Relaxed surfaces of In2SnO5 (Cmcm)

Miller indices refer to the conventional cell with roughly a = 4.0 Å, b = 10.7 Å, c = 10.7 Å. A slab's termination, or an adsorbate's site, needn't be the most stable one. Unless it was free, the lattice is the bulk crystal's, which may come from another functional.

A (110) slab (12 In, 30 O and 6 Sn atoms), relaxed in r2SCAN:
48
Lattice="5.7272 0 0 0 10.5006 0 0 0 24.1195" pbc="T T F"
O 1.623 0.929 7.189
O 1.623 4.321 7.189
O 2.145 7.875 7.481
Sn 2.626 2.625 7.798
In 3.034 5.933 7.859
In 3.034 9.818 7.859
O 4.026 1.228 8.1
O 4.026 4.022 8.1
O 5.011 6.461 8.304
O 5.011 9.29 8.304
In 0.18 0.697 8.763
In 0.18 4.554 8.763
Sn 0.586 7.875 8.905
O 1.288 2.625 9.35
O 1.674 6.108 9.474
O 1.674 9.643 9.474
O 5.643 0.925 10.914
O 5.643 4.326 10.914
O 0.375 7.875 11.047
Sn 1.069 2.625 11.448
In 1.512 5.947 11.581
In 1.512 9.804 11.581
O 2.378 1.216 11.961
O 2.378 4.034 11.961
O 3.438 6.467 12.159
O 3.438 9.284 12.159
In 4.304 0.697 12.538
In 4.304 4.554 12.538
Sn 4.747 7.875 12.672
O 5.441 2.625 13.072
O 0.174 6.175 13.205
O 0.174 9.576 13.205
O 4.143 0.857 14.645
O 4.143 4.393 14.645
O 4.529 7.875 14.77
Sn 5.231 2.625 15.215
In 5.637 5.947 15.356
In 5.637 9.804 15.356
O 0.806 1.21 15.816
O 0.806 4.04 15.816
O 1.791 6.479 16.02
O 1.791 9.272 16.02
In 2.782 0.683 16.26
In 2.782 4.568 16.26
Sn 3.191 7.875 16.322
O 3.672 2.625 16.638
O 4.194 6.18 16.931
O 4.194 9.571 16.931

A (100) slab (24 In, 60 O and 12 Sn atoms), relaxed in r2SCAN:
96
Lattice="10.5006 0 0 0 10.7266 0 0 0 24.3853" pbc="T T F"
O 1.219 0.457 6.965
O 4.032 0.457 6.965
O 6.469 10.27 6.965
O 9.282 10.27 6.965
O 0.939 3.046 7.126
O 4.311 3.046 7.126
O 6.19 7.68 7.126
O 9.561 7.68 7.126
In 5.925 1.546 7.201
In 9.826 1.546 7.201
O 7.875 2.498 7.181
O 2.625 8.228 7.181
In 0.675 9.181 7.201
In 4.576 9.181 7.201
Sn 2.625 1.865 7.302
Sn 7.875 8.861 7.302
Sn 7.875 3.375 9.11
In 0.71 3.879 9.115
In 4.541 3.879 9.115
O 6.468 4.812 9.088
O 9.283 4.812 9.088
O 1.218 5.915 9.088
O 4.032 5.915 9.088
In 5.96 6.847 9.115
In 9.791 6.847 9.115
Sn 2.625 7.352 9.11
O 6.109 2.152 9.211
O 9.642 2.152 9.211
O 2.625 2.573 9.222
O 7.875 8.154 9.222
O 0.858 8.575 9.211
O 4.392 8.575 9.211
O 1.219 0.541 11.192
O 4.032 0.541 11.192
In 5.946 1.48 11.209
In 9.805 1.48 11.209
Sn 2.625 1.958 11.234
O 7.875 2.741 11.153
O 0.925 3.236 11.174
O 4.325 3.236 11.174
O 6.175 7.491 11.174
O 9.576 7.491 11.174
O 2.625 7.986 11.153
Sn 7.875 8.769 11.234
In 0.695 9.246 11.209
In 4.555 9.246 11.209
O 6.469 10.185 11.192
O 9.282 10.185 11.192
O 6.175 2.127 13.211
O 9.576 2.127 13.211
O 2.625 2.623 13.232
Sn 7.875 3.405 13.151
In 0.695 3.883 13.176
In 4.555 3.883 13.176
O 6.469 4.822 13.193
O 9.282 4.822 13.193
O 1.219 5.905 13.193
O 4.032 5.905 13.193
In 5.946 6.843 13.176
In 9.805 6.843 13.176
Sn 2.625 7.321 13.151
O 7.875 8.104 13.232
O 0.925 8.599 13.211
O 4.325 8.599 13.211
O 7.875 2.791 15.163
O 0.858 3.212 15.174
O 4.392 3.212 15.174
O 6.109 7.515 15.174
O 9.642 7.515 15.174
O 2.625 7.936 15.163
O 1.218 0.552 15.297
O 4.032 0.552 15.297
In 5.96 1.484 15.271
In 9.791 1.484 15.271
Sn 2.625 1.988 15.275
Sn 7.875 8.738 15.275
In 0.71 9.243 15.271
In 4.541 9.243 15.271
O 6.468 10.175 15.297
O 9.283 10.175 15.297
Sn 7.875 3.498 17.084
Sn 2.625 7.229 17.084
O 2.625 2.865 17.204
In 0.675 3.818 17.184
In 4.576 3.818 17.184
In 5.925 6.909 17.184
In 9.826 6.909 17.184
O 7.875 7.862 17.204
O 6.19 2.317 17.26
O 9.561 2.317 17.26
O 0.939 8.409 17.26
O 4.311 8.409 17.26
O 6.469 4.906 17.421
O 9.282 4.906 17.421
O 1.219 5.82 17.421
O 4.032 5.82 17.421
